Relaxed structures from a DFT study of an O vacancy holding one H in amorphous InGaZnO4 (cooled at 3 K/ps)

They can include metastable forms and reference structures, such as a clean host or a free molecule. Learned potentials proposed many of the starting structures, and made any amorphous part.

A periodic cell (Ga24HIn24O95Zn24, charge -1), relaxed in HSE06:
168
Lattice="12.7998 0 0 0 12.7998 0 0 0 12.7998" pbc="T T T"
In 1.518 2.501 0.243
O 4.103 6.483 0.245
O 1.655 11.8 0.338
O 6.408 8.733 0.361
O 9.572 10.428 0.666
In 3.419 12.771 0.742
In 9.942 6.384 0.77
O 11.54 12.254 0.787
O 4.561 3.538 0.879
O 11.328 7.801 0.916
O 1.839 4.728 0.951
Ga 3.495 8.112 0.954
O 1.677 8.039 1.15
O 4.563 10.961 1.125
O 12.512 1.963 1.203
O 8.988 4.543 1.17
Ga 3.669 5.073 1.335
O 5.3 0.682 1.394
O 11.647 4.969 1.43
Ga 0.312 11.566 1.537
O 12.635 9.819 1.553
O 6.502 6.205 1.743
Ga 6.261 11.843 1.685
Zn 9.55 12.296 1.678
In 10.76 3.151 1.816
O 2.437 1.522 1.863
O 9.786 1.37 2.103
Ga 5.227 2.351 2.117
Ga 7.527 4.805 2.251
Ga 0.48 5.118 2.253
Zn 6.733 8.337 2.325
In 10.535 9.252 2.283
O 8.901 7.858 2.422
O 6.944 3.045 2.497
O 4.363 8.259 2.588
O 7.676 12.703 2.616
Ga 0.729 8.577 2.723
O 6.428 10.403 2.97
O 3.606 5.221 3.123
In 0.887 1.449 3.237
O 0.414 6.67 3.231
O 10.02 11.1 3.274
O 0.361 12.109 3.306
O 0.681 3.684 3.412
In 4.24 10.19 3.375
In 8.474 1.757 3.637
O 3.22 11.932 3.665
O 4.58 2.562 3.796
O 11.901 8.805 3.848
O 1.966 9.422 3.853
O 10.098 3.354 3.99
O 7.875 5.149 4.023
Zn 2.648 3.672 4.148
In 8.026 11.306 4.12
In 4.629 6.658 4.155
Zn 8.456 7.055 4.151
O 6.497 7.68 4.341
Zn 3.881 0.8 4.391
Zn 6.14 3.748 4.411
O 12.062 1.404 4.519
In 11.191 12.381 4.451
Ga 11.936 7.128 4.568
Zn 11.984 3.245 4.815
O 2.222 1.788 4.913
In 1.551 11.294 5.011
O 9.125 0.172 5.061
O 10.273 6.556 5.061
O 7.352 2.495 5.26
O 8.173 9.748 5.408
O 5.569 0.03 5.519
In 9.341 4.584 5.473
O 5.337 5.108 5.479
Zn 1.878 8.334 5.513
O 4.802 10.093 5.492
O 2.378 4.85 5.677
O 3.57 7.492 5.78
O 0.344 7.183 5.967
In 6.335 8.857 6.049
O 12.258 11.575 6.027
O 12.14 4.513 6.182
Ga 6.087 1.605 6.318
Ga 0.894 5.478 6.433
O 2.845 12.284 6.438
Ga 4.548 11.61 6.498
Zn 3.94 4.194 6.581
O 1.426 9.859 6.617
O 8.35 6.027 6.716
O 4.516 2.392 6.762
Zn 8.755 0.538 6.925
Zn 6.475 5.648 6.899
Zn 12.249 9.763 7.021
In 2.516 1.46 7.072
Ga 8.975 9.947 7.066
Zn 10.007 7.075 7.165
O 10.455 8.95 7.179
O 9.703 3.839 7.458
Ga 3.89 7.197 7.539
O 5.742 7.409 7.527
H 2.306 3.274 7.673
O 8.682 11.576 7.745
Zn 12.126 12.652 7.708
O 7.178 1.379 7.77
O 7.391 9.345 7.902
O 0.64 1.157 8.006
Zn 11.655 4.674 8.071
O 3.919 5.433 8.141
O 10.255 0.915 8.212
O 0.801 5.552 8.337
O 4.973 11.232 8.264
Zn 1.878 9.758 8.546
O 6.495 4.525 8.614
Zn 8.451 5.01 8.574
Ga 10.061 2.602 8.785
O 10.91 6.321 8.758
O 3.149 8.233 8.835
O 0.084 8.961 8.82
Zn 6.817 11.009 8.914
O 11.431 11.26 8.89
Zn 2.25 4.48 9.013
O 3.683 0.864 9.052
In 6.708 2.448 9.423
O 8.408 6.772 9.435
Zn 12.768 7.097 9.356
In 6.759 7.968 9.352
O 11.626 3.271 9.51
Ga 3.872 11.933 9.615
In 9.613 12.137 9.608
Ga 4.976 5.065 9.69
In 0.649 2.202 9.805
O 8.673 3.178 9.877
Ga 11.541 9.693 9.911
O 2.241 11.149 9.861
O 7.557 12.395 10.011
O 4.83 3.234 10.202
Ga 3.24 2.162 10.273
O 5.452 6.739 10.492
Ga 9.904 6.857 10.484
O 3.148 5.328 10.598
O 6.567 9.611 10.655
O 9.747 10.219 10.733
In 3.316 7.458 10.765
O 11.337 7.984 10.776
O 1.18 7.194 11.198
O 4.857 11.833 11.229
Zn 1.044 11.816 11.252
O 0.212 0.867 11.367
Zn 11.577 4.048 11.45
O 10.274 0 11.489
O 6.685 1.734 11.482
O 12.395 10.361 11.529
Ga 6.556 12.703 11.48
O 0.624 3.755 11.567
O 10.177 5.338 11.551
In 8.699 3.741 11.925
O 6.844 4.622 11.91
Zn 1.59 5.396 11.861
O 3.135 1.547 12.022
Zn 5.514 3.166 12.102
O 8.607 7.393 12.097
O 3.788 8.988 12.11
In 8.193 9.495 12.128
Ga 5.294 10.131 12.242
Ga 10.762 11.133 12.188
O 10.473 2.68 12.401
Ga 11.516 1.063 12.506
In 6.427 6.631 12.497
In 0.058 8.45 12.508
O 6.977 11.445 12.78

A periodic cell (Ga24HIn24O95Zn24, charge +1), relaxed in r2SCAN:
168
Lattice="12.7998 0 0 0 12.7998 0 0 0 12.7998" pbc="T T T"
In 1.422 2.553 0.127
O 7.107 11.38 0.064
O 1.714 11.776 0.338
O 4.176 6.416 0.37
O 6.449 8.68 0.432
O 9.668 10.408 0.694
O 4.62 3.433 0.788
O 11.578 12.287 0.763
O 1.906 4.661 0.918
In 9.872 6.453 0.856
Ga 3.513 8.049 0.985
O 11.41 7.71 1.065
O 1.691 8.02 1.104
O 5.407 0.541 1.23
O 11.808 4.839 1.172
O 4.697 10.745 1.228
In 3.453 12.469 1.197
O 12.556 1.977 1.282
O 9.113 4.56 1.303
Ga 3.747 4.941 1.376
O 2.513 1.555 1.522
O 12.658 9.815 1.545
Ga 0.318 11.556 1.494
Zn 9.638 12.234 1.724
Ga 6.371 11.729 1.756
Ga 5.526 2.252 1.923
O 6.494 6.097 1.868
In 10.791 3.145 1.963
O 7.272 2.866 2.214
Ga 0.523 5.127 2.168
Ga 7.588 4.724 2.32
Zn 6.848 8.382 2.397
In 10.589 9.226 2.358
O 8.867 7.899 2.464
O 10.227 1.131 2.591
O 4.34 8.229 2.633
O 7.797 12.691 2.596
Ga 0.787 8.543 2.679
In 1.002 1.517 3.072
O 6.528 10.387 3.106
O 3.554 5.171 3.171
O 0.572 6.64 3.179
O 0.398 12.213 3.229
O 10.152 11.08 3.319
O 3.467 12.092 3.293
O 0.634 3.717 3.406
In 4.243 10.165 3.429
O 4.917 2.514 3.619
In 8.492 1.735 3.685
O 2.003 9.468 3.83
O 12.04 8.787 3.885
O 10.204 3.246 4.103
O 7.853 4.98 4.122
In 4.705 6.67 4.077
In 8.2 11.278 4.138
Zn 2.571 3.85 4.182
Zn 4.107 0.845 4.266
Zn 8.485 7.014 4.256
In 11.206 12.67 4.336
O 10.401 6.259 4.351
O 6.524 7.737 4.365
Zn 6.191 3.768 4.473
Ga 11.999 7.033 4.452
O 2.472 1.909 4.576
O 12.606 1.388 4.924
Zn 12.062 3.219 4.882
In 1.201 11.109 4.969
O 9.179 0.182 5.112
O 7.31 2.415 5.273
In 9.563 4.698 5.518
O 5.353 5.18 5.465
Zn 1.83 8.277 5.495
O 8.254 9.793 5.505
O 4.692 10.16 5.528
O 5.307 0.203 5.728
O 3.425 7.286 5.717
O 0.341 7.059 5.907
In 6.354 9.021 6.03
O 12.073 11.55 5.955
O 2.118 4.255 6.062
O 2.561 12.217 6.08
O 11.943 4.502 6.283
O 8.515 6.468 6.328
In 1.678 1.371 6.421
Ga 6.075 1.709 6.456
Ga 0.776 5.398 6.529
Ga 4.286 11.673 6.537
Zn 3.978 4.424 6.59
O 1.284 9.754 6.628
Zn 6.678 5.926 6.685
Zn 8.73 0.557 6.915
Zn 12.162 9.712 7.079
O 4.748 2.764 7.189
Ga 8.968 10.019 7.197
O 5.688 7.575 7.428
O 10.406 8.971 7.425
Ga 3.865 7.328 7.487
O 9.544 4.048 7.593
Zn 11.866 12.634 7.626
H 2.961 1.142 7.741
Zn 9.717 7.174 7.675
O 7.268 1.436 7.789
O 0.251 1.276 7.894
O 8.553 11.648 7.856
O 7.36 9.42 7.97
O 10.155 0.976 8.247
Zn 11.554 4.743 8.239
O 3.811 5.583 8.175
O 4.856 11.234 8.264
O 6.509 5.077 8.399
O 0.7 5.595 8.39
Zn 1.852 9.875 8.558
Ga 3.858 2.217 8.758
Ga 9.935 2.67 8.807
O 3.122 8.359 8.805
Zn 8.283 4.895 8.909
O 0.097 9.038 8.916
O 11.331 11.3 8.886
O 10.97 6.408 8.969
Zn 6.747 11.072 8.983
Zn 2.224 4.861 9.208
O 2.3 2.966 9.315
In 6.731 7.979 9.332
O 8.501 6.868 9.359
Zn 12.779 7.173 9.44
O 11.466 3.314 9.615
Ga 5.086 5.18 9.574
O 4.686 0.869 9.661
In 6.726 1.86 9.689
In 0.434 2.219 9.728
In 9.518 12.217 9.666
O 2.27 11.394 9.779
Ga 4.016 11.96 9.777
Ga 11.49 9.75 9.924
O 8.527 3.12 9.964
O 5.084 3.363 9.985
O 7.396 12.548 10.163
O 5.469 6.818 10.523
Ga 9.908 6.879 10.617
O 3.254 5.423 10.741
In 3.328 7.529 10.717
O 6.553 9.642 10.687
O 9.698 10.314 10.755
O 11.284 8.107 10.924
O 1.161 7.206 11.179
Zn 1.113 11.809 11.271
O 0.66 3.796 11.44
O 10.373 0.073 11.455
O 0.406 1.013 11.478
O 12.422 10.449 11.514
O 4.824 11.732 11.466
O 10.119 5.314 11.63
O 6.732 1.777 11.836
Ga 6.44 12.737 11.793
Zn 5.479 3.352 11.903
Zn 11.643 4.208 11.876
O 6.908 4.702 11.941
Zn 1.662 5.457 11.908
In 8.674 3.654 12.049
O 8.639 7.424 12.109
O 3.788 8.946 12.15
In 8.213 9.518 12.161
Ga 10.777 11.17 12.18
Ga 5.323 10.027 12.287
Ga 11.56 1.089 12.533
In 0.017 8.463 12.509
O 10.473 2.645 12.597
In 6.376 6.619 12.597

A periodic cell (Ga24HIn24O95Zn24, charge +1), relaxed in HSE06:
168
Lattice="12.7998 0 0 0 12.7998 0 0 0 12.7998" pbc="T T T"
O 7.096 11.381 0.056
In 1.397 2.546 0.155
O 4.184 6.41 0.392
O 6.453 8.678 0.416
O 1.709 11.795 0.357
O 9.661 10.41 0.684
O 4.631 3.439 0.799
O 11.566 12.295 0.759
O 1.912 4.654 0.931
In 9.815 6.5 0.865
O 11.389 7.708 1.048
Ga 3.51 8.042 0.99
O 1.689 8.041 1.102
O 11.826 4.808 1.199
O 4.685 10.756 1.214
In 3.435 12.472 1.237
O 5.374 0.547 1.288
O 12.539 1.97 1.295
O 9.13 4.576 1.296
Ga 3.748 4.935 1.387
O 2.481 1.551 1.543
O 12.648 9.817 1.534
Ga 0.302 11.558 1.493
Ga 6.359 11.742 1.742
Zn 9.628 12.244 1.722
O 6.566 6.128 1.831
Ga 5.505 2.26 1.952
In 10.777 3.137 1.97
Ga 0.537 5.11 2.186
O 7.246 2.881 2.256
Ga 7.604 4.727 2.31
In 10.592 9.236 2.341
Zn 6.848 8.361 2.385
O 8.88 7.908 2.463
O 10.201 1.144 2.593
O 4.322 8.234 2.644
O 7.789 12.691 2.593
Ga 0.781 8.549 2.674
In 0.98 1.511 3.094
O 6.524 10.393 3.082
O 3.568 5.182 3.178
O 0.558 6.642 3.16
O 0.391 12.206 3.228
O 10.144 11.082 3.31
O 3.473 12.074 3.307
O 0.65 3.707 3.417
In 4.264 10.167 3.424
O 4.872 2.536 3.635
In 8.48 1.729 3.692
O 1.981 9.471 3.834
O 12.025 8.78 3.858
O 10.196 3.255 4.101
O 7.857 4.983 4.111
In 4.673 6.689 4.108
In 8.193 11.276 4.113
Zn 2.586 3.831 4.187
Zn 4.087 0.848 4.276
Zn 8.477 7.004 4.255
In 11.189 12.665 4.335
O 10.399 6.264 4.372
Ga 11.995 7.035 4.436
O 6.507 7.733 4.368
Zn 6.19 3.775 4.467
O 2.437 1.885 4.611
O 12.567 1.377 4.907
Zn 12.056 3.213 4.886
In 1.184 11.101 4.969
O 9.163 0.173 5.103
O 7.285 2.4 5.263
In 9.564 4.702 5.508
O 5.353 5.19 5.46
Zn 1.816 8.286 5.498
O 8.217 9.821 5.495
O 4.716 10.168 5.513
O 5.285 0.217 5.739
O 3.432 7.327 5.739
O 0.341 7.053 5.88
O 12.069 11.56 5.943
O 2.149 4.31 6.044
In 6.349 9.015 6.028
O 2.555 12.183 6.078
O 11.962 4.5 6.283
O 8.517 6.447 6.334
In 1.706 1.321 6.458
Ga 6.063 1.712 6.464
Ga 0.783 5.406 6.518
Ga 4.288 11.667 6.527
Zn 3.995 4.432 6.604
O 1.265 9.76 6.631
Zn 6.671 5.934 6.685
Zn 8.716 0.542 6.917
Zn 12.146 9.731 7.094
O 4.744 2.765 7.205
Ga 8.957 10.014 7.175
O 5.692 7.586 7.437
O 10.391 8.966 7.364
Ga 3.875 7.336 7.504
O 9.552 4.033 7.572
Zn 11.856 12.641 7.621
Zn 9.725 7.178 7.67
H 2.992 1.112 7.751
O 7.26 1.442 7.791
O 0.279 1.248 7.913
O 8.562 11.633 7.855
O 7.365 9.403 7.958
O 10.146 0.968 8.242
Zn 11.573 4.745 8.236
O 3.826 5.594 8.185
O 4.856 11.239 8.252
O 6.515 5.085 8.402
O 0.715 5.613 8.377
Zn 1.846 9.873 8.56
Ga 3.874 2.233 8.784
Ga 9.946 2.666 8.793
O 3.125 8.359 8.819
Zn 8.295 4.891 8.872
O 0.092 9.041 8.922
O 11.326 11.28 8.87
O 10.973 6.406 8.967
Zn 6.75 11.055 8.969
Zn 2.234 4.864 9.195
O 2.295 2.967 9.291
In 6.75 7.971 9.333
O 8.512 6.864 9.36
Zn 12.782 7.176 9.442
O 11.486 3.295 9.569
Ga 5.098 5.182 9.577
O 4.688 0.868 9.664
In 6.737 1.855 9.691
In 0.442 2.219 9.734
In 9.529 12.203 9.656
O 2.273 11.398 9.782
Ga 4.014 11.961 9.759
Ga 11.505 9.759 9.942
O 8.542 3.119 9.958
O 5.094 3.369 9.995
O 7.416 12.535 10.136
O 5.481 6.815 10.522
Ga 9.922 6.884 10.61
O 3.254 5.441 10.734
In 3.325 7.531 10.717
O 6.577 9.624 10.679
O 9.707 10.317 10.76
O 11.29 8.112 10.919
O 1.162 7.204 11.196
Zn 1.126 11.808 11.286
O 10.386 0.069 11.438
O 4.843 11.696 11.426
O 0.403 1.026 11.482
O 0.668 3.789 11.462
O 12.423 10.449 11.526
O 10.152 5.336 11.639
Ga 6.443 12.698 11.741
O 6.7 1.728 11.812
Zn 5.517 3.33 11.922
Zn 1.684 5.447 11.915
In 8.729 3.716 12.013
Zn 11.677 4.242 11.986
O 6.933 4.695 11.958
O 8.642 7.435 12.095
O 3.802 8.921 12.152
In 8.213 9.522 12.151
Ga 10.775 11.175 12.179
Ga 5.324 10.018 12.288
Ga 11.554 1.094 12.523
In 0.008 8.452 12.513
O 10.473 2.653 12.598
In 6.369 6.617 12.584

A periodic cell (Ga24HIn24O95Zn24, charge +1), relaxed in r2SCAN:
168
Lattice="12.7998 0 0 0 12.7998 0 0 0 12.7998" pbc="T T T"
In 1.601 2.453 0.04
O 7.035 11.37 0.004
O 4.129 6.408 0.33
O 1.667 11.852 0.319
O 6.414 8.666 0.371
O 9.649 10.4 0.652
O 11.549 12.307 0.708
In 9.849 6.445 0.815
O 1.894 4.66 0.913
Ga 3.502 8.063 0.946
O 11.371 7.725 1.018
O 12.579 2.018 1.138
O 4.775 3.557 1.058
O 11.751 4.867 1.142
O 1.682 8.061 1.091
O 9.064 4.558 1.243
O 4.639 10.797 1.162
In 3.395 12.531 1.233
O 5.348 0.56 1.449
Ga 3.701 4.975 1.409
O 12.633 9.83 1.54
Ga 0.281 11.575 1.472
O 2.5 1.566 1.698
Ga 6.355 11.762 1.718
Zn 9.686 12.236 1.711
O 6.522 6.146 1.833
In 10.77 3.132 1.877
Ga 5.511 2.258 2.129
Ga 0.491 5.13 2.117
O 7.277 2.864 2.299
Ga 7.562 4.729 2.29
Zn 6.8 8.302 2.342
In 10.573 9.214 2.345
O 8.847 7.894 2.456
O 7.849 12.676 2.525
O 10.303 1.13 2.6
O 4.348 8.196 2.596
Ga 0.771 8.561 2.68
In 0.876 1.555 2.999
O 6.482 10.4 3.049
O 0.532 6.643 3.132
O 3.492 5.197 3.212
O 0.349 12.232 3.22
O 10.14 11.061 3.312
O 0.578 3.748 3.388
In 4.252 10.13 3.382
O 3.291 11.98 3.367
In 8.55 1.719 3.658
O 1.996 9.452 3.835
O 4.986 2.442 3.866
O 12.021 8.77 3.881
O 10.158 3.306 4.029
O 7.825 5.035 4.094
In 4.656 6.653 4.128
In 8.161 11.27 4.094
Zn 2.534 3.835 4.152
Zn 4.012 0.76 4.275
Zn 8.469 7.048 4.26
O 10.384 6.296 4.439
O 6.466 7.712 4.369
In 11.219 12.619 4.358
O 2.426 1.906 4.465
Zn 6.278 3.802 4.526
Ga 12.011 7.022 4.46
Zn 11.98 3.28 4.8
O 12.551 1.447 4.918
In 1.392 11.232 4.934
O 9.173 0.152 5.09
O 7.434 2.438 5.288
O 8.191 9.764 5.445
In 9.505 4.697 5.502
O 5.3 5.112 5.527
Zn 1.823 8.314 5.51
O 4.608 10.086 5.518
O 5.471 12.79 5.515
O 3.361 7.212 5.738
O 0.399 6.997 5.89
In 6.299 8.984 6.034
O 12.197 11.629 5.968
O 2.068 4.05 6.119
Ga 6.107 1.559 6.214
O 2.665 12.449 6.162
In 1.57 1.576 6.271
O 11.952 4.472 6.284
O 8.457 6.456 6.342
Ga 0.791 5.335 6.537
Ga 4.341 11.659 6.489
Zn 3.983 4.225 6.628
O 1.356 9.846 6.594
Zn 6.639 5.889 6.726
Zn 8.708 0.557 6.895
O 4.487 2.34 6.852
Zn 12.184 9.826 7.049
Ga 8.954 9.992 7.114
O 10.421 8.98 7.317
Ga 3.825 7.208 7.496
O 5.649 7.514 7.458
O 9.53 4.024 7.56
Zn 9.731 7.189 7.617
O 7.136 1.363 7.701
H 4.349 1.856 7.709
Zn 11.983 12.695 7.663
O 8.571 11.619 7.794
O 0.508 1.258 7.947
O 7.351 9.388 7.919
O 3.788 5.434 8.149
O 10.193 0.966 8.164
Zn 11.531 4.73 8.213
O 4.876 11.241 8.217
O 6.46 4.874 8.369
O 0.758 5.497 8.41
Zn 1.857 9.835 8.539
Ga 9.938 2.644 8.78
O 3.074 8.264 8.784
O 0.088 8.999 8.846
O 11.379 11.287 8.828
Zn 8.269 4.88 8.851
O 10.979 6.413 8.908
Zn 6.749 11.057 8.92
O 4.3 0.98 9.191
Zn 2.234 4.563 9.159
O 8.477 6.829 9.312
In 6.726 7.984 9.329
Zn 0.006 7.136 9.413
O 11.485 3.272 9.542
In 6.623 1.913 9.576
Ga 5.075 5.139 9.584
In 9.542 12.19 9.592
In 0.56 2.368 9.727
O 2.239 11.348 9.748
Ga 3.941 12.015 9.655
O 8.492 3.07 9.9
Ga 11.512 9.732 9.89
Ga 3.379 2.38 9.993
O 5.035 3.342 10.04
O 7.393 12.571 10.028
O 5.442 6.784 10.477
Ga 9.904 6.866 10.566
O 6.562 9.649 10.643
O 3.199 5.342 10.667
In 3.292 7.473 10.706
O 9.698 10.294 10.697
O 11.289 8.084 10.88
O 1.151 7.188 11.175
Zn 1.089 11.856 11.228
O 0.342 0.995 11.344
O 4.831 11.765 11.293
O 10.334 0.06 11.399
O 0.62 3.807 11.438
O 12.412 10.44 11.484
O 10.087 5.287 11.56
Ga 6.466 12.679 11.644
O 6.609 1.706 11.72
O 3.34 2.096 11.786
Zn 11.621 4.199 11.884
O 6.782 4.611 11.92
Zn 1.637 5.426 11.896
In 8.611 3.672 11.979
Zn 5.277 3.138 12.065
O 8.623 7.403 12.055
O 3.781 8.936 12.096
In 8.199 9.495 12.138
Ga 10.755 11.167 12.135
Ga 5.291 10.058 12.233
Ga 11.561 1.106 12.432
O 10.407 2.634 12.544
In 0.008 8.471 12.494
In 6.335 6.565 12.558

A periodic cell (Ga24HIn24O95Zn24, charge +1), relaxed in HSE06:
168
Lattice="12.7998 0 0 0 12.7998 0 0 0 12.7998" pbc="T T T"
In 1.593 2.445 0.041
O 1.669 11.857 0.335
O 4.138 6.402 0.358
O 6.424 8.658 0.361
O 9.645 10.401 0.646
O 11.546 12.314 0.707
In 9.815 6.48 0.825
O 1.903 4.658 0.925
O 11.361 7.725 1.005
Ga 3.499 8.055 0.954
O 12.575 2.017 1.143
O 4.794 3.562 1.06
O 1.681 8.081 1.09
O 4.643 10.803 1.146
O 9.082 4.575 1.243
O 11.759 4.846 1.17
In 3.392 12.525 1.256
Ga 3.707 4.964 1.424
O 5.341 0.559 1.464
O 12.626 9.832 1.534
Ga 0.275 11.577 1.473
O 2.481 1.552 1.695
Ga 6.354 11.767 1.704
Zn 9.685 12.244 1.711
O 6.572 6.154 1.809
In 10.764 3.125 1.883
Ga 5.518 2.258 2.129
Ga 0.502 5.115 2.126
O 7.281 2.866 2.316
Ga 7.579 4.724 2.286
Zn 6.81 8.29 2.333
In 10.578 9.221 2.33
O 8.863 7.898 2.456
O 7.848 12.675 2.525
O 10.292 1.139 2.609
O 4.329 8.205 2.609
Ga 0.765 8.564 2.674
In 0.876 1.552 3.001
O 6.485 10.407 3.033
O 0.523 6.642 3.115
O 3.506 5.199 3.221
O 0.349 12.231 3.22
O 10.14 11.062 3.306
O 0.587 3.737 3.392
In 4.272 10.137 3.377
O 3.319 11.973 3.358
In 8.547 1.715 3.667
O 1.973 9.458 3.838
O 4.967 2.454 3.85
O 12.007 8.759 3.855
O 10.155 3.306 4.032
O 7.83 5.024 4.09
In 4.638 6.665 4.147
In 8.166 11.269 4.074
Zn 2.53 3.832 4.163
Zn 4.01 0.767 4.272
Zn 8.466 7.03 4.257
Ga 12.007 7.019 4.441
O 6.455 7.707 4.372
In 11.212 12.618 4.353
O 2.41 1.895 4.484
Zn 6.272 3.796 4.524
O 10.384 6.293 4.452
Zn 11.981 3.278 4.8
O 12.541 1.44 4.904
In 1.357 11.205 4.939
O 9.171 0.145 5.084
O 7.411 2.414 5.279
O 8.155 9.798 5.445
O 5.441 0.008 5.534
In 9.511 4.699 5.499
O 5.298 5.117 5.521
Zn 1.811 8.312 5.508
O 4.625 10.092 5.503
O 3.373 7.244 5.752
O 0.397 6.988 5.862
In 6.293 8.982 6.03
O 12.188 11.641 5.961
O 2.079 4.085 6.111
O 2.638 12.412 6.146
Ga 6.1 1.558 6.237
In 1.541 1.515 6.258
O 11.96 4.472 6.28
O 8.461 6.433 6.348
Ga 0.79 5.34 6.529
Ga 4.327 11.652 6.477
Zn 3.983 4.232 6.634
O 1.331 9.838 6.598
Zn 6.63 5.894 6.722
Zn 8.705 0.542 6.9
O 4.5 2.354 6.874
Zn 12.164 9.83 7.064
Ga 8.936 9.992 7.104
O 10.399 8.98 7.274
O 9.536 4.012 7.547
Ga 3.835 7.216 7.506
O 5.654 7.525 7.461
Zn 9.733 7.194 7.617
O 7.14 1.374 7.713
H 4.345 1.868 7.72
Zn 11.967 12.699 7.672
O 8.576 11.61 7.803
O 0.515 1.249 7.949
O 7.343 9.381 7.912
O 10.18 0.96 8.175
Zn 11.544 4.732 8.211
O 3.799 5.446 8.154
O 4.864 11.248 8.204
O 6.468 4.891 8.375
O 0.756 5.518 8.396
Zn 1.847 9.828 8.542
Ga 9.946 2.644 8.776
Zn 8.281 4.885 8.826
O 3.079 8.263 8.793
O 11.369 11.275 8.825
O 10.972 6.408 8.912
O 0.077 9.003 8.854
Zn 6.741 11.05 8.914
O 4.273 0.977 9.193
Zn 2.233 4.599 9.155
O 8.483 6.836 9.318
In 6.737 7.979 9.328
Zn 12.797 7.141 9.422
O 11.506 3.255 9.504
In 6.643 1.925 9.583
Ga 5.082 5.143 9.582
Ga 3.932 12.012 9.643
In 9.543 12.179 9.596
In 0.569 2.369 9.728
O 2.236 11.344 9.752
O 8.508 3.079 9.904
Ga 11.52 9.74 9.909
Ga 3.385 2.378 10.005
O 5.038 3.345 10.031
O 7.406 12.559 10.018
O 5.453 6.784 10.477
Ga 9.913 6.871 10.568
O 6.581 9.632 10.641
O 3.207 5.363 10.666
In 3.291 7.479 10.704
O 9.706 10.296 10.707
O 11.297 8.085 10.877
O 1.156 7.19 11.189
Zn 1.097 11.854 11.242
O 0.343 1.005 11.346
O 4.842 11.731 11.261
O 10.347 0.056 11.391
O 0.622 3.808 11.451
O 12.411 10.437 11.499
O 10.112 5.303 11.57
Ga 6.459 12.653 11.613
O 6.573 1.674 11.69
O 3.331 2.121 11.795
O 6.807 4.609 11.931
Zn 1.659 5.417 11.901
In 8.652 3.725 11.962
Zn 11.644 4.219 11.966
Zn 5.287 3.13 12.064
O 8.638 7.416 12.051
O 3.797 8.911 12.102
In 8.201 9.495 12.132
Ga 10.755 11.17 12.139
Ga 5.297 10.046 12.232
Ga 11.561 1.111 12.428
In 0.005 8.462 12.497
O 10.405 2.638 12.553
In 6.321 6.558 12.556
O 7.032 11.369 12.795
